Relaxed structures from a DFT study of the C49 ZrSi2(001) / 7.3 Cl atoms per nm² / C49 ZrSi2(001) junction

They can include metastable forms and reference structures, such as a clean host or a free molecule. Learned potentials proposed many of the starting structures, and made any amorphous part.

The stack (Cl6Si88Zr44), relaxed in r2SCAN under constraints:
138
Lattice="9.2654 0 0 2.6603 8.8753 0 0 0 42" pbc="T T F"
Si 5.342 1.677 6.5
Zr 2.526 1.88 6.5
Si 8.811 1.96 6.5
Si 3.141 4.636 6.5
Zr 9.59 4.838 6.5
Si 6.609 4.919 6.5
Si 10.204 7.594 6.5
Zr 7.388 7.797 6.5
Si 4.408 7.877 6.5
Zr 0 0 8.333
Si 6.449 0.202 8.333
Si 10.044 2.878 8.333
Zr 7.064 2.958 8.333
Si 4.247 3.161 8.333
Si 7.842 5.836 8.333
Zr 4.862 5.917 8.333
Si 2.045 6.119 8.333
Si 5.64 8.795 8.333
Si 5.342 1.677 10.166
Zr 2.526 1.88 10.166
Si 8.811 1.96 10.166
Si 3.141 4.636 10.166
Zr 9.59 4.838 10.166
Si 6.609 4.919 10.166
Si 10.204 7.594 10.166
Zr 7.388 7.797 10.166
Si 4.408 7.877 10.166
Zr 0.008 0.008 12.012
Si 6.446 0.203 12.014
Si 10.04 2.872 12.009
Zr 7.076 2.962 12.024
Si 4.246 3.158 12.024
Si 7.84 5.836 11.998
Zr 4.869 5.925 12.022
Si 2.044 6.117 12.015
Si 5.636 8.797 12.004
Si 5.343 1.671 13.83
Si 3.135 4.637 13.822
Zr 9.579 4.821 13.833
Si 6.62 4.927 13.84
Si 10.197 7.59 13.817
Zr 7.369 7.796 13.833
Si 4.417 7.895 13.845
Zr 2.518 1.869 13.872
Si 8.825 1.956 13.862
Si 6.423 0.192 15.747
Si 10.009 2.879 15.717
Zr 7.068 2.97 15.671
Si 7.811 5.824 15.687
Zr 4.874 5.923 15.67
Si 2.026 6.101 15.742
Si 5.619 8.751 15.713
Zr 2.662 8.862 15.703
Si 4.235 3.149 15.792
Si 3.052 4.596 17.437
Si 10.172 7.578 17.388
Si 5.272 1.607 17.466
Zr 2.424 1.834 17.534
Zr 9.52 4.83 17.497
Zr 7.374 7.737 17.52
Si 8.898 1.939 17.639
Si 4.449 8.028 17.648
Si 6.73 5.021 17.687
Si 6.942 2.86 18.593
Si 4.698 5.87 18.569
Cl 2.304 1.88 20.135
Cl 9.632 4.949 20.11
Cl 7.329 7.751 20.148
Zr 9.162 2.547 20.281
Cl 7.45 0.915 21.276
Zr 5.524 6.399 21.286
Cl 3.023 6.833 21.35
Cl 4.968 3.893 21.391
Si 5.578 8.791 22.863
Si 7.677 5.507 23.011
Si 9.595 2.989 23.051
Si 0.898 0.742 23.737
Zr 7.379 0.873 23.925
Zr 5.109 3.953 23.943
Si 5.82 6.68 23.938
Zr 2.931 6.818 23.938
Si 4.574 1.146 24.013
Si 2.239 4.076 24.01
Si 9.324 6.974 23.982
Si 6.958 2.938 25.625
Si 3.367 2.565 25.679
Si 10.4 5.513 25.706
Si 8.236 8.476 25.697
Si 11.742 8.771 25.735
Zr 9.805 2.709 25.806
Zr 7.55 5.722 25.845
Si 4.585 5.809 25.792
Zr 5.386 8.673 25.81
Si 0.955 0.764 27.634
Zr 7.268 0.891 27.588
Si 4.447 1.075 27.64
Si 7.991 3.704 27.598
Zr 5.083 3.82 27.6
Si 2.243 4.026 27.65
Si 5.815 6.711 27.633
Zr 2.852 6.801 27.625
Si 9.301 7 27.649
Si 3.335 2.549 29.437
Zr 9.764 2.74 29.439
Si 10.394 5.502 29.447
Zr 7.567 5.69 29.441
Si 8.197 8.464 29.439
Si 6.794 2.818 29.466
Si 4.593 5.776 29.457
Zr 5.366 8.656 29.457
Si 11.648 8.744 29.463
Si 0.965 0.784 31.298
Zr 7.25 0.864 31.298
Si 4.433 1.067 31.298
Si 8.028 3.742 31.298
Zr 5.048 3.823 31.298
Si 2.232 4.025 31.298
Si 5.827 6.701 31.298
Zr 2.846 6.781 31.298
Si 9.295 6.984 31.298
Si 3.327 2.542 33.132
Zr 9.776 2.744 33.132
Si 6.796 2.825 33.132
Si 10.391 5.5 33.132
Zr 7.574 5.703 33.132
Si 4.594 5.783 33.132
Si 8.189 8.459 33.132
Zr 5.372 8.661 33.132
Si 11.658 8.742 33.132
Si 0.965 0.784 34.965
Zr 7.25 0.864 34.965
Si 4.433 1.067 34.965
Si 8.028 3.742 34.965
Zr 5.048 3.823 34.965
Si 2.232 4.025 34.965
Si 5.827 6.701 34.965
Zr 2.846 6.781 34.965
Si 9.295 6.984 34.965

The stack (Cl6Si88Zr44), relaxed in r2SCAN under constraints:
138
Lattice="9.2654 0 0 2.6603 8.8753 0 0 0 42" pbc="T T F"
Si 5.342 1.677 6.5
Zr 2.526 1.88 6.5
Si 8.811 1.96 6.5
Si 3.141 4.636 6.5
Zr 9.59 4.838 6.5
Si 6.609 4.919 6.5
Si 10.204 7.594 6.5
Zr 7.388 7.797 6.5
Si 4.408 7.877 6.5
Zr 0 0 8.333
Si 6.449 0.202 8.333
Si 10.044 2.878 8.333
Zr 7.064 2.958 8.333
Si 4.247 3.161 8.333
Si 7.842 5.836 8.333
Zr 4.862 5.917 8.333
Si 2.045 6.119 8.333
Si 5.64 8.795 8.333
Si 5.342 1.677 10.166
Zr 2.526 1.88 10.166
Si 8.811 1.96 10.166
Si 3.141 4.636 10.166
Zr 9.59 4.838 10.166
Si 6.609 4.919 10.166
Si 10.204 7.594 10.166
Zr 7.388 7.797 10.166
Si 4.408 7.877 10.166
Zr 0.008 0.008 12.012
Si 6.446 0.203 12.014
Si 10.041 2.873 12.01
Zr 7.076 2.963 12.026
Si 4.246 3.157 12.025
Si 7.839 5.836 11.998
Zr 4.869 5.925 12.022
Si 2.044 6.116 12.015
Si 5.636 8.796 12.003
Si 5.344 1.671 13.832
Si 3.134 4.637 13.821
Zr 9.577 4.823 13.833
Si 6.622 4.93 13.844
Si 10.195 7.589 13.816
Zr 7.37 7.795 13.835
Si 4.419 7.893 13.844
Zr 2.519 1.868 13.872
Si 8.826 1.957 13.862
Si 6.422 0.194 15.747
Si 10.016 2.882 15.713
Zr 7.072 2.971 15.673
Si 7.811 5.831 15.696
Zr 4.87 5.922 15.671
Si 2.021 6.102 15.743
Si 5.619 8.745 15.715
Zr 2.661 8.858 15.696
Si 4.24 3.146 15.791
Si 3.045 4.591 17.427
Si 10.167 7.585 17.392
Si 5.288 1.61 17.472
Zr 2.433 1.828 17.528
Zr 9.517 4.828 17.498
Zr 7.368 7.748 17.533
Si 8.914 1.93 17.63
Si 4.439 8.023 17.642
Si 6.726 5.027 17.699
Si 6.973 2.861 18.593
Si 4.678 5.864 18.568
Cl 2.375 1.848 20.129
Cl 9.66 4.978 20.115
Zr 9.248 2.561 20.222
Cl 7.119 7.865 20.195
Cl 7.635 0.947 21.322
Zr 5.506 6.252 21.296
Cl 5.094 3.834 21.402
Cl 3.114 6.964 21.388
Si 10.076 2.948 22.949
Si 7.781 5.951 22.924
Si 8.028 3.785 23.818
Si 1.049 0.789 23.875
Si 5.84 6.883 23.887
Zr 7.386 1.065 23.984
Zr 5.237 3.984 24.02
Zr 3.056 6.984 23.989
Si 9.466 7.202 24.046
Si 4.587 1.227 24.125
Si 2.443 4.222 24.09
Si 10.514 5.666 25.726
Si 9.135 0.067 25.802
Si 3.467 2.71 25.774
Zr 9.884 2.89 25.846
Si 6.943 2.981 25.822
Zr 7.682 5.841 25.845
Si 4.738 5.93 25.804
Si 8.332 8.618 25.77
Zr 5.488 8.829 25.821
Zr 2.969 6.944 27.645
Si 1.07 0.919 27.674
Zr 7.384 1.016 27.683
Si 4.559 1.223 27.702
Si 8.132 3.882 27.674
Zr 5.177 3.989 27.684
Si 2.354 4.175 27.696
Si 5.928 6.855 27.655
Si 9.41 7.141 27.685
Si 9.118 0.016 29.514
Si 3.445 2.696 29.503
Zr 9.885 2.887 29.496
Si 6.915 2.976 29.519
Si 10.508 5.655 29.493
Zr 7.678 5.849 29.491
Si 4.713 5.939 29.508
Si 8.308 8.609 29.504
Zr 5.481 8.804 29.506
Si 1.081 0.935 31.351
Zr 7.367 1.015 31.351
Si 4.55 1.218 31.351
Si 8.145 3.893 31.351
Zr 5.165 3.974 31.351
Si 2.349 4.176 31.351
Zr 2.963 6.932 31.351
Si 5.943 6.851 31.351
Si 9.412 7.134 31.351
Si 9.114 0.017 33.184
Si 3.444 2.693 33.184
Zr 9.893 2.895 33.184
Si 6.913 2.976 33.184
Si 10.507 5.651 33.184
Si 4.711 5.934 33.184
Zr 7.691 5.853 33.184
Si 8.306 8.609 33.184
Zr 5.489 8.812 33.184
Si 1.081 0.935 35.017
Zr 7.367 1.015 35.017
Si 4.55 1.218 35.017
Si 8.145 3.893 35.017
Zr 5.165 3.974 35.017
Si 2.349 4.176 35.017
Zr 2.963 6.932 35.017
Si 5.943 6.851 35.017
Si 9.412 7.134 35.017

The stack (Cl6Si90Zr45), relaxed in r2SCAN under constraints:
141
Lattice="9.2654 0 0 2.6603 8.8753 0 0 0 42" pbc="T T F"
Si 5.342 1.677 6.5
Zr 2.526 1.88 6.5
Si 8.811 1.96 6.5
Si 3.141 4.636 6.5
Zr 9.59 4.838 6.5
Si 6.609 4.919 6.5
Si 10.204 7.594 6.5
Zr 7.388 7.797 6.5
Si 4.408 7.877 6.5
Zr 0 0 8.333
Si 6.449 0.202 8.333
Si 10.044 2.878 8.333
Zr 7.064 2.958 8.333
Si 4.247 3.161 8.333
Si 7.842 5.836 8.333
Zr 4.862 5.917 8.333
Si 2.045 6.119 8.333
Si 5.64 8.795 8.333
Si 5.342 1.677 10.166
Zr 2.526 1.88 10.166
Si 8.811 1.96 10.166
Si 3.141 4.636 10.166
Zr 9.59 4.838 10.166
Si 6.609 4.919 10.166
Si 10.204 7.594 10.166
Zr 7.388 7.797 10.166
Si 4.408 7.877 10.166
Zr 0.009 0.005 12.028
Si 6.446 0.197 12.01
Si 10.039 2.88 12.004
Zr 7.07 2.966 12.034
Si 4.246 3.155 12.01
Si 7.834 5.834 11.998
Zr 4.866 5.92 12.03
Si 2.038 6.116 12.008
Si 5.637 8.786 12.006
Si 5.337 1.666 13.813
Zr 2.521 1.868 13.835
Si 8.812 1.964 13.844
Si 3.126 4.629 13.811
Zr 9.563 4.838 13.845
Si 10.188 7.583 13.815
Si 6.614 4.933 13.851
Zr 7.376 7.775 13.854
Si 4.41 7.866 13.85
Si 10.051 2.883 15.669
Zr 7.053 2.963 15.676
Si 7.765 5.79 15.748
Zr 4.84 5.897 15.706
Si 1.995 6.1 15.739
Si 5.628 8.775 15.69
Zr 11.918 8.862 15.654
Si 6.412 0.179 15.754
Si 4.229 3.126 15.75
Si 5.258 1.616 17.438
Si 3.017 4.538 17.396
Si 10.087 7.513 17.441
Zr 2.434 1.801 17.484
Si 8.861 1.989 17.526
Zr 9.515 4.754 17.515
Zr 7.289 7.759 17.54
Si 4.433 7.872 17.575
Si 6.693 5.016 17.803
Si 6.932 2.837 18.619
Si 11.732 8.746 18.597
Si 4.606 5.723 18.71
Cl 2.496 1.884 20.089
Cl 10.021 4.679 20.147
Cl 7.249 8.021 20.104
Zr 9.133 2.167 20.203
Zr 4.67 8.11 20.243
Cl 7.243 0.948 21.374
Cl 5.161 3.347 21.384
Zr 3.35 4.972 21.425
Cl 2.388 7.266 21.403
Si 5.366 6.418 22.595
Si 9.779 2.809 22.9
Si 7.605 5.785 22.865
Si 5.365 8.733 22.936
Si 0.715 0.673 23.842
Si 7.776 3.672 23.788
Si 2.223 4.117 23.931
Zr 7.175 0.894 24.011
Zr 5.003 3.819 23.971
Zr 2.75 6.846 24.005
Si 4.397 1.039 24.098
Si 9.161 7.058 24.092
Si 3.215 2.557 25.722
Si 10.291 5.499 25.729
Si 4.632 5.882 25.678
Zr 9.648 2.735 25.793
Si 6.715 2.825 25.793
Si 8.049 8.439 25.795
Si 11.535 8.766 25.814
Zr 7.466 5.651 25.855
Zr 5.213 8.665 25.85
Zr 4.932 3.824 27.629
Si 2.099 4.011 27.649
Si 5.667 6.661 27.632
Zr 2.742 6.77 27.633
Si 0.817 0.774 27.657
Zr 7.115 0.853 27.659
Si 4.287 1.065 27.679
Si 7.894 3.708 27.657
Si 9.179 6.955 27.68
Si 3.196 2.527 29.473
Zr 9.634 2.721 29.477
Si 6.653 2.81 29.491
Si 10.26 5.485 29.475
Zr 7.429 5.677 29.468
Si 4.459 5.76 29.493
Si 8.052 8.441 29.485
Zr 5.227 8.632 29.47
Si 11.523 8.714 29.491
Si 0.826 0.763 31.329
Zr 7.112 0.843 31.329
Si 4.295 1.046 31.329
Si 7.89 3.721 31.329
Zr 4.91 3.802 31.329
Si 2.094 4.004 31.329
Si 5.688 6.679 31.329
Zr 2.708 6.76 31.329
Si 9.157 6.963 31.329
Si 3.189 2.521 33.162
Zr 9.638 2.723 33.162
Si 6.658 2.804 33.162
Si 10.252 5.479 33.162
Zr 7.436 5.682 33.162
Si 4.456 5.762 33.162
Si 8.051 8.438 33.162
Zr 5.234 8.64 33.162
Si 11.52 8.721 33.162
Si 0.826 0.763 34.995
Zr 7.112 0.843 34.995
Si 4.295 1.046 34.995
Si 7.89 3.721 34.995
Zr 4.91 3.802 34.995
Si 2.094 4.004 34.995
Si 5.688 6.679 34.995
Zr 2.708 6.76 34.995
Si 9.157 6.963 34.995

The stack (Cl6Si88Zr44), relaxed in r2SCAN under constraints:
138
Lattice="9.2654 0 0 2.6603 8.8753 0 0 0 42" pbc="T T F"
Si 5.342 1.677 6.5
Zr 2.526 1.88 6.5
Si 8.811 1.96 6.5
Si 3.141 4.636 6.5
Zr 9.59 4.838 6.5
Si 6.609 4.919 6.5
Si 10.204 7.594 6.5
Zr 7.388 7.797 6.5
Si 4.408 7.877 6.5
Zr 0 0 8.333
Si 6.449 0.202 8.333
Si 10.044 2.878 8.333
Zr 7.064 2.958 8.333
Si 4.247 3.161 8.333
Si 7.842 5.836 8.333
Zr 4.862 5.917 8.333
Si 2.045 6.119 8.333
Si 5.64 8.795 8.333
Si 5.342 1.677 10.166
Zr 2.526 1.88 10.166
Si 8.811 1.96 10.166
Si 3.141 4.636 10.166
Zr 9.59 4.838 10.166
Si 6.609 4.919 10.166
Si 10.204 7.594 10.166
Zr 7.388 7.797 10.166
Si 4.408 7.877 10.166
Zr 0.007 0.006 12.02
Si 6.445 0.198 12.014
Si 10.04 2.876 12.005
Zr 7.071 2.965 12.021
Si 4.245 3.159 12.018
Si 7.834 5.834 12.001
Zr 4.869 5.923 12.025
Si 2.045 6.115 12.018
Si 5.635 8.79 12.001
Si 5.33 1.669 13.818
Zr 2.523 1.864 13.848
Si 8.816 1.964 13.84
Si 3.143 4.636 13.834
Zr 9.573 4.84 13.848
Si 6.614 4.933 13.845
Si 10.195 7.581 13.817
Zr 7.369 7.782 13.842
Si 4.422 7.878 13.845
Si 6.407 0.171 15.739
Zr 7.054 2.948 15.65
Si 10.057 2.888 15.665
Si 7.82 5.814 15.709
Zr 4.853 5.911 15.715
Si 5.611 8.779 15.709
Zr 11.912 8.87 15.65
Si 4.215 3.158 15.787
Si 2.032 6.088 15.787
Si 5.248 1.578 17.439
Si 10.08 7.532 17.439
Zr 2.434 1.855 17.52
Si 8.861 1.996 17.508
Si 3.139 4.634 17.513
Zr 9.539 4.756 17.521
Zr 7.258 7.701 17.532
Si 6.674 4.955 17.62
Si 4.46 7.928 17.62
Si 6.883 2.832 18.591
Si 11.751 8.736 18.592
Zr 4.821 5.886 19.448
Cl 2.406 1.825 20.103
Cl 9.506 4.738 20.104
Zr 9.163 2.222 20.2
Cl 6.792 7.351 20.15
Cl 5.116 4.005 21.143
Cl 3.105 6.709 21.145
Cl 7.316 0.848 21.264
Si 9.962 2.816 22.86
Si 7.473 7.858 23.403
Si 5.667 6.516 23.628
Si 1 0.624 23.704
Si 7.95 3.738 23.705
Zr 7.382 0.895 23.858
Zr 5.204 3.862 23.859
Si 2.397 4.081 23.93
Zr 2.993 6.834 23.86
Si 4.574 1.226 23.965
Si 9.553 6.988 23.967
Zr 7.67 5.722 25.637
Zr 5.483 8.66 25.636
Si 3.41 2.583 25.68
Zr 9.865 2.742 25.723
Si 6.955 2.86 25.684
Si 10.52 5.482 25.68
Si 4.71 5.801 25.681
Si 8.384 8.536 25.724
Si 11.802 8.797 25.684
Si 1.096 0.786 27.53
Zr 5.165 3.844 27.528
Si 8.132 3.779 27.53
Si 5.936 6.714 27.507
Zr 2.966 6.8 27.528
Zr 7.393 0.903 27.56
Si 4.549 1.083 27.555
Si 2.348 4.046 27.568
Si 9.408 7.005 27.555
Si 3.441 2.561 29.382
Zr 9.881 2.754 29.355
Si 6.919 2.853 29.375
Si 10.505 5.517 29.383
Zr 7.677 5.72 29.359
Si 4.721 5.809 29.37
Si 8.308 8.481 29.369
Zr 5.486 8.666 29.359
Si 11.787 8.763 29.375
Si 1.08 0.801 31.213
Zr 7.366 0.882 31.213
Si 4.549 1.084 31.213
Zr 5.164 3.84 31.213
Si 8.144 3.76 31.213
Si 2.348 4.043 31.213
Si 5.942 6.718 31.213
Zr 2.962 6.799 31.213
Si 9.411 7.001 31.213
Si 3.443 2.559 33.047
Si 6.911 2.842 33.047
Zr 9.892 2.762 33.047
Si 10.506 5.518 33.047
Zr 7.69 5.72 33.047
Si 4.71 5.801 33.047
Si 8.305 8.476 33.047
Zr 5.488 8.679 33.047
Si 11.773 8.759 33.047
Si 1.08 0.801 34.88
Zr 7.366 0.882 34.88
Si 4.549 1.084 34.88
Zr 5.164 3.84 34.88
Si 8.144 3.76 34.88
Si 2.348 4.043 34.88
Si 5.942 6.718 34.88
Zr 2.962 6.799 34.88
Si 9.411 7.001 34.88

The stack (Cl6Si90Zr45), relaxed in r2SCAN under constraints:
141
Lattice="9.2654 0 0 2.6603 8.8753 0 0 0 42" pbc="T T F"
Si 5.342 1.677 6.5
Zr 2.526 1.88 6.5
Si 8.811 1.96 6.5
Si 3.141 4.636 6.5
Zr 9.59 4.838 6.5
Si 6.609 4.919 6.5
Si 10.204 7.594 6.5
Zr 7.388 7.797 6.5
Si 4.408 7.877 6.5
Zr 0 0 8.333
Si 6.449 0.202 8.333
Si 10.044 2.878 8.333
Zr 7.064 2.958 8.333
Si 4.247 3.161 8.333
Si 7.842 5.836 8.333
Zr 4.862 5.917 8.333
Si 2.045 6.119 8.333
Si 5.64 8.795 8.333
Si 5.342 1.677 10.166
Zr 2.526 1.88 10.166
Si 8.811 1.96 10.166
Si 3.141 4.636 10.166
Zr 9.59 4.838 10.166
Si 6.609 4.919 10.166
Si 10.204 7.594 10.166
Zr 7.388 7.797 10.166
Si 4.408 7.877 10.166
Zr 0.009 0.005 12.028
Si 6.446 0.197 12.001
Si 10.036 2.877 12.004
Zr 7.071 2.963 12.031
Si 4.246 3.155 12.007
Si 7.835 5.832 11.998
Zr 4.866 5.922 12.036
Si 2.039 6.115 12.005
Si 5.638 8.79 12.003
Si 5.336 1.666 13.813
Zr 2.521 1.87 13.84
Si 8.809 1.961 13.845
Si 3.129 4.63 13.819
Zr 9.564 4.833 13.845
Si 6.621 4.922 13.849
Si 10.19 7.581 13.812
Zr 7.376 7.781 13.845
Si 4.416 7.882 13.851
Si 6.403 0.173 15.747
Zr 7.062 2.949 15.684
Si 10.04 2.864 15.69
Si 4.242 3.123 15.72
Si 7.784 5.799 15.734
Zr 4.862 5.911 15.683
Si 1.999 6.106 15.704
Si 5.647 8.804 15.689
Zr 11.911 8.874 15.667
Si 5.25 1.597 17.438
Si 3.059 4.565 17.389
Si 10.068 7.5 17.417
Zr 2.454 1.839 17.509
Zr 9.575 4.785 17.502
Zr 7.287 7.751 17.537
Si 8.864 1.978 17.584
Si 4.435 7.951 17.56
Si 6.781 4.959 17.763
Si 4.744 5.807 18.547
Si 11.691 8.705 18.604
Si 6.891 2.779 18.653
Zr 2.994 4.465 20.059
Cl 9.666 4.648 20.115
Cl 7.174 7.944 20.1
Cl 2.556 1.931 20.171
Zr 9.095 2 20.329
Zr 4.597 8.136 20.261
Cl 2.681 6.638 21.337
Cl 7.059 0.861 21.362
Cl 5 3.776 21.377
Si 0.67 0.475 22.784
Si 7.745 5.79 22.865
Si 9.879 2.789 22.971
Si 5.532 8.675 22.95
Si 7.852 3.63 23.776
Si 5.705 6.507 23.774
Zr 7.324 0.856 23.997
Zr 5.063 3.797 24.022
Zr 2.897 6.795 24.046
Si 4.491 1.069 24.105
Si 2.288 4.018 24.105
Si 9.358 6.988 24.107
Si 3.294 2.469 25.767
Zr 9.72 2.695 25.845
Si 6.803 2.795 25.8
Si 10.379 5.461 25.771
Zr 7.553 5.639 25.847
Si 4.616 5.739 25.809
Si 8.194 8.411 25.761
Zr 5.354 8.565 25.845
Si 11.749 8.771 25.761
Si 0.914 0.703 27.655
Zr 7.242 0.803 27.664
Si 4.405 0.988 27.692
Si 7.975 3.664 27.673
Zr 5.025 3.758 27.665
Si 2.19 3.966 27.69
Si 5.782 6.615 27.676
Zr 2.828 6.735 27.665
Si 9.269 6.92 27.703
Si 3.294 2.473 29.498
Si 6.758 2.749 29.514
Zr 9.732 2.665 29.493
Si 10.359 5.433 29.498
Zr 7.531 5.625 29.498
Si 4.554 5.709 29.514
Si 8.157 8.392 29.497
Zr 5.326 8.585 29.492
Si 11.625 8.674 29.518
Si 0.927 0.712 31.351
Zr 7.212 0.792 31.351
Si 4.396 0.995 31.351
Si 7.99 3.67 31.351
Zr 5.01 3.751 31.351
Si 2.194 3.953 31.351
Si 5.789 6.629 31.351
Zr 2.809 6.709 31.351
Si 9.258 6.912 31.351
Si 3.289 2.47 33.184
Zr 9.738 2.672 33.184
Si 6.758 2.753 33.184
Si 10.353 5.428 33.184
Zr 7.536 5.631 33.184
Si 4.556 5.711 33.184
Si 8.151 8.387 33.184
Zr 5.335 8.589 33.184
Si 11.62 8.67 33.184
Si 0.927 0.712 35.017
Zr 7.212 0.792 35.017
Si 4.396 0.995 35.017
Si 7.99 3.67 35.017
Zr 5.01 3.751 35.017
Si 2.194 3.953 35.017
Si 5.789 6.629 35.017
Zr 2.809 6.709 35.017
Si 9.258 6.912 35.017

The stack (Cl6Si86Zr43), relaxed in r2SCAN under constraints:
135
Lattice="9.2654 0 0 2.6603 8.8753 0 0 0 42" pbc="T T F"
Si 5.342 1.677 6.5
Zr 2.526 1.88 6.5
Si 8.811 1.96 6.5
Si 3.141 4.636 6.5
Zr 9.59 4.838 6.5
Si 6.609 4.919 6.5
Si 10.204 7.594 6.5
Zr 7.388 7.797 6.5
Si 4.408 7.877 6.5
Zr 0 0 8.333
Si 6.449 0.202 8.333
Si 10.044 2.878 8.333
Zr 7.064 2.958 8.333
Si 4.247 3.161 8.333
Si 7.842 5.836 8.333
Zr 4.862 5.917 8.333
Si 2.045 6.119 8.333
Si 5.64 8.795 8.333
Si 5.342 1.677 10.166
Zr 2.526 1.88 10.166
Si 8.811 1.96 10.166
Si 3.141 4.636 10.166
Zr 9.59 4.838 10.166
Si 6.609 4.919 10.166
Si 10.204 7.594 10.166
Zr 7.388 7.797 10.166
Si 4.408 7.877 10.166
Zr 9.267 0.013 12.022
Si 6.447 0.199 11.981
Si 10.026 2.865 12.013
Zr 7.077 2.958 12.023
Si 4.24 3.168 11.981
Si 7.833 5.823 12.004
Zr 4.876 5.926 12.013
Si 2.05 6.111 11.981
Si 5.622 8.788 12.012
Zr 9.587 4.835 13.847
Zr 7.367 7.777 13.815
Si 5.362 1.654 13.901
Zr 2.521 1.874 13.852
Si 8.811 1.965 13.875
Si 3.147 4.64 13.881
Si 6.63 4.904 13.856
Si 10.18 7.613 13.895
Si 4.382 7.885 13.864
Si 6.408 0.176 15.552
Si 4.219 3.212 15.642
Zr 9.262 0.037 15.719
Si 10.054 2.894 15.693
Zr 7.115 2.971 15.747
Si 7.812 5.808 15.708
Zr 4.911 5.948 15.653
Si 2.083 6.069 15.654
Si 5.617 8.764 15.706
Si 3.083 4.558 17.397
Zr 2.474 1.817 17.523
Zr 7.396 7.75 17.527
Si 8.992 2.085 17.598
Zr 9.58 4.829 17.59
Si 4.419 7.941 17.624
Si 6.8 4.961 17.691
Cl 4.926 1.368 18.244
Cl 9.872 7.395 18.3
Si 4.743 5.756 18.554
Cl 7.152 2.457 20.01
Cl 2.448 1.63 20.309
Cl 9.786 4.681 20.286
Cl 7.348 7.658 20.327
Zr 4.85 7.928 20.268
Si 4.66 5.54 21.824
Si 11.747 8.464 21.81
Si 6.919 2.605 22.042
Si 6.713 4.818 22.739
Si 8.983 1.754 22.803
Zr 9.551 4.558 22.925
Si 4.474 7.668 22.945
Zr 2.49 1.592 22.996
Zr 7.338 7.523 23.002
Si 5.25 1.359 23.094
Si 3.068 4.338 23.063
Si 10.14 7.283 23.074
Si 4.26 2.917 24.744
Si 9.117 8.827 24.749
Si 10.027 2.633 24.771
Si 7.838 5.557 24.759
Zr 4.887 5.68 24.822
Si 2.04 5.86 24.753
Zr 2.681 8.637 24.824
Si 5.667 8.565 24.813
Zr 7.096 2.713 24.867
Zr 2.546 1.65 26.641
Zr 7.414 7.551 26.642
Si 4.444 7.651 26.649
Si 5.368 1.439 26.691
Si 8.863 1.733 26.659
Si 3.164 4.403 26.678
Zr 9.609 4.6 26.65
Si 6.659 4.704 26.651
Si 10.234 7.352 26.683
Si 0.811 2.652 28.496
Zr 7.107 2.735 28.461
Si 4.279 2.929 28.483
Si 7.878 5.605 28.497
Zr 4.906 5.696 28.47
Si 2.079 5.886 28.485
Si 5.675 8.565 28.489
Zr 2.707 8.652 28.478
Si 9.143 8.843 28.483
Si 5.38 1.449 30.331
Zr 2.564 1.652 30.331
Si 8.849 1.733 30.331
Si 3.178 4.408 30.331
Zr 9.627 4.61 30.331
Si 6.647 4.691 30.331
Si 10.242 7.366 30.331
Si 4.446 7.649 30.331
Zr 7.426 7.569 30.331
Si 0.816 2.65 32.164
Zr 7.101 2.73 32.164
Si 4.285 2.933 32.164
Si 7.88 5.608 32.164
Zr 4.9 5.689 32.164
Si 2.083 5.891 32.164
Zr 2.698 8.647 32.164
Si 5.678 8.567 32.164
Si 9.147 8.85 32.164
Si 5.38 1.449 33.997
Zr 2.564 1.652 33.997
Si 8.849 1.733 33.997
Si 3.178 4.408 33.997
Zr 9.627 4.61 33.997
Si 6.647 4.691 33.997
Si 10.242 7.366 33.997
Si 4.446 7.649 33.997
Zr 7.426 7.569 33.997
